Relaxed structures from a DFT study of these cases:
- Mo(CO)6 adsorbed on a full inhibitor layer of CF3COOH (bound by CF3COOH + NH2* → C2O2F3* + NH3; 3.4 per nm²) on amorphous Si3N4 with 4.3 NH2 and 4.3 NH per nm²
- the reaction [C2F3O2]* + Mo(CO)6 → [C2F3O2]Mo(CO)5* + CO at a full inhibitor layer of CF3COOH (bound by CF3COOH + NH2* → C2O2F3* + NH3; 3.4 per nm²) on amorphous Si3N4 with 4.3 NH2 and 4.3 NH per nm²
- the reaction Mo(CO)6 → Mo(CO)5* + CO at a full inhibitor layer of CF3COOH (bound by CF3COOH + NH2* → C2O2F3* + NH3; 3.4 per nm²) on amorphous Si3N4 with 4.3 NH2 and 4.3 NH per nm²
- the reaction Mo(CO)6 → MoC6O6(NH2)* (in which the surface's Si-N bond parts, with what it took from the surface in brackets) at a full inhibitor layer of CF3COOH (bound by CF3COOH + NH2* → C2O2F3* + NH3; 3.4 per nm²) on amorphous Si3N4 with 4.3 NH2 and 4.3 NH per nm²
- Mo(CO)6 adsorbed on a full inhibitor layer of CF3COOH (bound by CF3COOH + NH2* → C2O2F3* + NH3; 3.4 per nm²), less one molecule per cell, on amorphous Si3N4 with 4.3 NH2 and 4.3 NH per nm²
- the reaction Mo(CO)6 → Mo(CO)5* + CO at a full inhibitor layer of CF3COOH (bound by CF3COOH + NH2* → C2O2F3* + NH3; 3.4 per nm²), less one molecule per cell, on amorphous Si3N4 with 4.3 NH2 and 4.3 NH per nm²
- the reaction [C2F3O2]* + Mo(CO)6 → [C2F3O2]Mo(CO)5* + CO at a full inhibitor layer of CF3COOH (bound by CF3COOH + NH2* → C2O2F3* + NH3; 3.4 per nm²), less one molecule per cell, on amorphous Si3N4 with 4.3 NH2 and 4.3 NH per nm²
- the reaction Mo(CO)6 → MoC6O6(NH2)* (in which the surface's Si-N bond parts, with what it took from the surface in brackets) at a full inhibitor layer of CF3COOH (bound by CF3COOH + NH2* → C2O2F3* + NH3; 3.4 per nm²), less one molecule per cell, on amorphous Si3N4 with 4.3 NH2 and 4.3 NH per nm²

They can include metastable forms and reference structures, such as a clean host or a free molecule. Learned potentials proposed many of the starting structures, and made any amorphous part.

A slab (C12F9H22MoN43O12Si31), relaxed in r2SCAN+rVV10 with the first 39 atoms held:
130
Lattice="10.7284 0 0 0.5929 10.8538 0 0 0 27.5" pbc="T T F"
H 2.188 4.547 6
H 5.754 2.33 6.18
H 10.494 4.261 6.169
H 3.997 7.335 6.398
H 6.981 8.052 6.417
H 3.483 2.948 6.589
H 6.258 10.457 6.727
H 5.228 4.859 6.786
Si 1.007 4.577 6.898
H 1.956 8.568 7.009
H 10.335 1.802 7.178
N 3.734 6.919 7.282
Si 5.192 1.868 7.478
N 3.711 2.662 7.536
N 8.811 6.255 7.483
H 2.967 10.382 7.474
N 5.474 0.144 7.553
H 8.732 0.884 7.605
H 11.187 8.916 7.608
N 0.959 6.191 7.706
Si 7.428 7.49 7.714
N 8.138 0.096 7.828
Si 4.791 5.75 7.882
Si 2.231 7.385 7.867
N 10.335 8.554 8.019
N 1.193 3.546 8.275
Si 10.277 6.88 8.401
N 3.258 10.443 8.433
Si 10.619 2.415 8.501
N 6.178 6.616 8.522
Si 6.697 0.455 8.707
N 6.376 2.136 8.839
Si 2.889 3.427 8.774
Si 9.291 9.658 8.783
Si 8.696 4.95 8.914
N 7.897 8.588 8.904
N 9.094 3.269 8.985
N 3.942 4.813 9.137
N 2.371 7.853 9.543
Si 2.26 0.796 9.613
N 0.538 1.133 9.557
Si 3.484 9.263 9.634
Si 7.499 3.027 9.844
N 9.801 5.961 9.789
N 7.274 4.739 9.891
N 3.074 2.263 9.998
N 4.978 8.637 10.021
Si 6.639 8.917 10.038
Si 6.422 6.196 10.212
N 7.103 10.529 10.342
N 9.646 10.508 10.317
Si 3.931 5.098 10.827
N 3.416 10.564 10.811
Si 10.528 0.251 10.893
Si 1.952 7.082 11.106
N 7.057 7.579 11.075
N 5.013 6.294 11.243
N 2.3 5.35 11.281
N 7.802 2.459 11.456
Si 10.026 5.753 11.456
Si 8.421 10.343 11.513
Si 3.689 2.446 11.609
N 4.653 3.796 11.592
Si 4.685 7.943 11.631
N 0.959 9.672 11.623
N 10.519 4.111 11.81
N 11.098 7.06 11.754
N 3.024 7.993 12.149
N 4.753 1.26 12.226
N 10.509 1.356 12.258
Si 9.427 2.76 12.292
Si 1.441 4.222 12.286
Si 4.388 10.705 12.255
N 8.943 8.858 12.386
H 5.062 4.032 12.494
N 8.731 6.024 12.538
Si 7.931 7.496 12.503
Si 10.628 8.572 12.451
Si 6.469 1.78 12.572
N 2.233 2.706 12.567
N 5.275 9.272 12.59
N 7.422 0.402 12.892
Si 2.134 9.358 12.859
Si 1.299 1.38 13.162
H 8.513 5.32 13.239
N 2.939 10.835 13.319
H 5.544 9.158 13.558
H 7.9 10.71 13.734
N 6.183 2.844 13.854
N 9.035 3.213 13.894
O 1.311 4.887 13.866
O 6.986 7.591 13.917
N 0.858 8.808 13.887
H 6.838 3.52 14.212
O 3.495 5.28 14.303
H 5.333 2.781 14.393
H 9.758 3.713 14.393
H 8.625 2.527 14.514
C 2.33 5.282 14.6
O 0.75 1.772 14.725
H 0.923 8.184 14.677
C 6.702 6.669 14.828
O 7.084 5.536 14.866
O 6.243 10.485 15.113
F 4.788 7.976 15.387
C 5.083 0.207 15.938
C 1.386 1.89 15.858
C 5.781 7.249 15.931
C 9.233 8.872 15.893
O 2.585 1.846 16.024
C 1.861 5.744 16.003
F 0.538 5.926 16.066
O 9.026 9.961 16.095
F 2.451 6.89 16.341
F 10.299 3.136 16.72
F 5.255 6.284 16.663
F 6.487 8.059 16.735
F 2.199 4.806 16.903
C 0.372 2.099 17.006
F 10.341 1.006 17.14
O 6.336 3.514 17.127
C 5.518 2.718 17.214
Mo 4.238 1.142 17.49
C 3.715 10.315 17.85
O 3.162 9.335 18.057
F 0.979 2.343 18.158
C 5.651 0.332 18.565
C 3.541 2.058 19.215
O 7.087 10.691 19.175
O 3.247 2.529 20.211

A slab (C11F9H22MoN43O11Si31), relaxed in r2SCAN+rVV10 with the first 39 atoms held:
128
Lattice="10.7284 0 0 0.5929 10.8538 0 0 0 27.5" pbc="T T F"
H 2.188 4.547 6
H 5.754 2.33 6.18
H 10.494 4.261 6.169
H 3.997 7.335 6.398
H 6.981 8.052 6.417
H 3.483 2.948 6.589
H 6.258 10.457 6.727
H 5.228 4.859 6.786
Si 1.007 4.577 6.898
H 1.956 8.568 7.009
H 10.335 1.802 7.178
N 3.734 6.919 7.282
Si 5.192 1.868 7.478
N 3.711 2.662 7.536
N 8.811 6.255 7.483
H 2.967 10.382 7.474
N 5.474 0.144 7.553
H 8.732 0.884 7.605
H 11.187 8.916 7.608
N 0.959 6.191 7.706
Si 7.428 7.49 7.714
N 8.138 0.096 7.828
Si 4.791 5.75 7.882
Si 2.231 7.385 7.867
N 10.335 8.554 8.019
N 1.193 3.546 8.275
Si 10.277 6.88 8.401
N 3.258 10.443 8.433
Si 10.619 2.415 8.501
N 6.178 6.616 8.522
Si 6.697 0.455 8.707
N 6.376 2.136 8.839
Si 2.889 3.427 8.774
Si 9.291 9.658 8.783
Si 8.696 4.95 8.914
N 7.897 8.588 8.904
N 9.094 3.269 8.985
N 3.942 4.813 9.137
N 2.371 7.853 9.543
Si 2.261 0.796 9.613
N 0.54 1.132 9.554
Si 3.483 9.263 9.635
Si 7.498 3.027 9.844
N 9.801 5.961 9.789
N 7.274 4.74 9.891
N 3.075 2.264 9.999
N 4.978 8.638 10.025
Si 6.639 8.918 10.037
Si 6.42 6.196 10.212
N 7.103 10.529 10.341
N 9.646 10.511 10.314
Si 3.931 5.097 10.827
N 3.417 10.565 10.811
Si 10.529 0.252 10.888
Si 1.953 7.082 11.107
N 7.052 7.58 11.076
N 5.011 6.294 11.243
N 2.301 5.35 11.282
N 7.8 2.46 11.457
Si 10.029 5.755 11.455
Si 8.422 10.343 11.51
Si 3.688 2.445 11.61
N 4.652 3.795 11.594
Si 4.687 7.943 11.635
N 0.96 9.673 11.62
N 10.521 4.112 11.81
N 11.1 7.061 11.754
N 4.751 1.258 12.228
N 10.508 1.359 12.25
N 3.024 7.994 12.151
Si 9.426 2.761 12.288
Si 1.442 4.222 12.288
Si 4.386 10.704 12.257
Si 10.627 8.575 12.447
N 8.945 8.857 12.374
H 5.059 4.034 12.497
N 8.736 6.027 12.54
Si 7.934 7.498 12.499
Si 6.468 1.776 12.573
N 2.232 2.705 12.569
N 5.273 9.272 12.6
N 7.423 0.398 12.889
Si 2.13 9.358 12.861
Si 1.294 1.378 13.158
H 8.499 5.309 13.22
N 2.936 10.835 13.318
H 5.545 9.16 13.568
H 7.909 10.706 13.732
N 6.183 2.832 13.861
N 9.033 3.222 13.889
O 1.315 4.885 13.87
O 7.01 7.606 13.925
N 0.85 8.815 13.886
H 6.82 3.533 14.205
O 3.499 5.288 14.311
H 5.329 2.772 14.393
H 9.768 3.699 14.392
H 8.601 2.546 14.505
C 2.334 5.274 14.609
O 0.723 1.751 14.713
H 0.903 8.208 14.69
O 7.024 5.526 14.821
C 6.709 6.681 14.826
O 6.326 10.522 15.182
F 4.858 8.024 15.489
C 1.308 1.758 15.879
C 5.106 0.196 15.996
C 1.853 5.687 16.021
F 0.576 6.098 16.021
C 5.879 7.293 15.98
O 2.498 1.702 16.089
F 2.603 6.659 16.519
F 6.654 8.105 16.712
F 10.185 2.918 16.785
F 1.941 4.615 16.833
F 5.391 6.352 16.765
F 10.195 0.754 16.957
C 0.238 1.846 16.991
O 6.108 3.574 17.137
C 5.345 2.727 17.242
Mo 4.173 1.076 17.534
C 3.764 10.179 17.91
O 3.28 9.167 18.132
F 0.786 1.947 18.193
C 5.632 0.39 18.638
C 3.398 1.961 19.239
O 7.09 10.826 19.272
O 3.064 2.423 20.227
